Relaxed structures: Pm-3m LaPd3(100) on Fm-3m Cu(100)

2 cells of LaPd3(100) on 5 of Cu(100), with [01-1] along [01-3]; the film is strained by −4.6% and −4.6% in the plane and +4.2% along its normal. The learned potential PET-MAD placed the film on the substrate, for up to three pairs of terminations. DFT then relaxed up to 6 Å on each side of the interface, with the rest of the substrate held and the rest of the film rigid, and the same atoms of each slab alone.

The interface (35 Cu, 6 La and 18 Pd atoms), relaxed in r2SCAN+rVV10:
59
Lattice="2.5239 5.0479 0 -5.0479 2.5239 0 0 0 38.4" pbc="T T F"
Cu -2.524 2.523 7.38
Cu 0 2.523 7.38
Cu -2.524 5.047 7.38
Cu 0 5.047 7.38
Cu -2.524 7.57 7.38
Cu -1.263 1.261 9.098
Cu -3.787 3.784 9.098
Cu -1.263 3.784 9.098
Cu 1.261 3.784 9.098
Cu -1.263 6.308 9.098
Cu 0.001 0.001 10.876
Cu -2.523 2.525 10.876
Cu 0.001 2.525 10.876
Cu -2.523 5.049 10.876
Cu 0.001 5.049 10.876
Cu -1.262 1.262 12.63
Cu -3.786 3.786 12.63
Cu -1.262 3.786 12.63
Cu 1.262 3.786 12.63
Cu -1.262 6.31 12.63
Cu 0.001 0 14.388
Cu -2.522 2.522 14.405
Cu 0.003 2.526 14.405
Cu -2.526 5.046 14.405
Cu -0.001 5.05 14.405
Cu -1.244 1.253 16.169
Cu -3.794 3.769 16.169
Cu -1.261 3.786 16.173
Cu 1.272 3.803 16.169
Cu -1.278 6.319 16.169
Cu -2.521 2.505 17.898
Cu 0.021 2.526 17.898
Cu -2.542 5.046 17.898
Cu 0 5.067 17.898
Cu -5.046 2.524 18.062
Pd -1.203 1.586 19.887
Pd -3.458 3.729 19.889
Pd 0.942 3.842 19.887
Pd -1.316 5.986 19.888
La -1.256 3.788 21.905
La -5.043 2.527 22.121
Pd -2.519 1.265 22.36
Pd -3.78 5.05 22.36
Pd -0.628 1.907 24.357
Pd -3.137 3.16 24.357
Pd 0.625 4.417 24.357
Pd -1.885 5.669 24.357
Pd -2.519 1.265 26.529
La -5.041 2.526 26.529
La -1.255 3.788 26.529
Pd -3.781 5.051 26.529
Pd -0.625 1.896 28.727
Pd -3.149 3.158 28.728
Pd 0.637 4.42 28.728
Pd -1.887 5.682 28.727
Pd -2.52 1.263 30.657
Pd -3.782 5.049 30.657
La -5.046 2.526 31.09
La -1.26 3.788 31.09

The strained slab of Pm-3m LaPd3(100) alone (6 La and 18 Pd atoms), relaxed in r2SCAN+rVV10:
24
Lattice="2.5239 5.0479 0 -5.0479 2.5239 0 0 0 25.6" pbc="T T F"
Pd -1.197 1.707 7.228
Pd -3.34 3.733 7.227
Pd 0.828 3.852 7.229
Pd -1.316 5.874 7.229
La -5.038 2.528 9.245
La -1.254 3.788 9.242
Pd -2.515 1.264 9.639
Pd -3.777 5.052 9.639
Pd -0.629 1.893 11.638
Pd -3.148 3.164 11.638
Pd 0.642 4.413 11.639
Pd -1.878 5.684 11.638
Pd -2.515 1.266 13.801
La -5.037 2.526 13.801
La -1.252 3.788 13.801
Pd -3.777 5.051 13.801
Pd -0.621 1.896 15.999
Pd -3.145 3.159 15.999
Pd 0.641 4.421 15.999
Pd -1.883 5.682 15.999
Pd -2.516 1.263 17.928
Pd -3.778 5.049 17.928
La -5.042 2.526 18.361
La -1.256 3.788 18.361

The interface (35 Cu, 6 La and 18 Pd atoms), relaxed in r2SCAN+rVV10:
59
Lattice="2.5239 5.0479 0 -5.0479 2.5239 0 0 0 38.4" pbc="T T F"
Cu -2.524 2.523 7.325
Cu 0 2.523 7.325
Cu -2.524 5.047 7.325
Cu 0 5.047 7.325
Cu -2.524 7.57 7.325
Cu -1.263 1.261 9.043
Cu -3.787 3.784 9.043
Cu -1.263 3.784 9.043
Cu 1.261 3.784 9.043
Cu -1.263 6.308 9.043
Cu 0.001 0.001 10.821
Cu -2.523 2.525 10.821
Cu 0.001 2.525 10.821
Cu -2.523 5.049 10.821
Cu 0.001 5.049 10.821
Cu -1.262 1.262 12.575
Cu -3.786 3.786 12.575
Cu -1.262 3.786 12.575
Cu 1.262 3.786 12.575
Cu -1.262 6.31 12.575
Cu -2.522 2.53 14.349
Cu -0.005 2.525 14.348
Cu -2.517 5.046 14.349
Cu 0 5.043 14.349
Cu 0 0 14.372
Cu -1.28 1.319 16.105
Cu -3.729 3.805 16.106
Cu 1.207 3.765 16.105
Cu -1.241 6.255 16.106
Cu -1.26 3.787 16.22
Cu 2.524 5.047 17.608
Cu -2.571 2.49 17.969
Cu 0.039 2.473 17.969
Cu -2.558 5.096 17.967
Cu 0.053 5.087 17.967
La -5.025 2.523 20.319
Pd -2.5 1.264 20.403
La -1.243 3.79 20.378
Pd -3.768 5.05 20.403
Pd -0.612 1.889 22.533
Pd -3.139 3.16 22.533
Pd 0.659 4.417 22.533
Pd -1.869 5.687 22.533
Pd -2.502 1.264 24.71
La -5.025 2.526 24.746
La -1.239 3.788 24.731
Pd -3.763 5.05 24.71
Pd -0.607 1.895 26.901
Pd -3.133 3.158 26.902
Pd 0.653 4.42 26.902
Pd -1.869 5.681 26.901
Pd -2.501 1.264 29.032
Pd -3.763 5.05 29.032
La -5.025 2.523 29.132
La -1.239 3.785 29.132
Pd -0.606 1.894 31.173
Pd -3.133 3.156 31.174
Pd 0.653 4.418 31.174
Pd -1.868 5.68 31.173

The strained slab of Pm-3m LaPd3(100) alone (6 La and 18 Pd atoms), relaxed in r2SCAN+rVV10:
24
Lattice="2.5239 5.0479 0 -5.0479 2.5239 0 0 0 24" pbc="T T F"
La -5.021 2.528 6.443
La -1.235 3.79 6.443
Pd -2.497 1.266 6.94
Pd -3.758 5.052 6.94
Pd -0.603 1.897 8.86
Pd -3.127 3.159 8.86
Pd 0.659 4.421 8.86
Pd -1.865 5.683 8.86
Pd -2.496 1.267 11.043
La -5.02 2.529 11.042
La -1.234 3.791 11.042
Pd -3.758 5.053 11.043
Pd -0.602 1.898 13.218
Pd -3.128 3.161 13.219
Pd 0.658 4.423 13.219
Pd -1.864 5.684 13.218
Pd -2.495 1.267 15.349
Pd -3.757 5.053 15.349
La -5.02 2.526 15.449
La -1.234 3.788 15.449
Pd -0.601 1.897 17.491
Pd -3.127 3.159 17.491
Pd 0.659 4.421 17.491
Pd -1.863 5.683 17.491
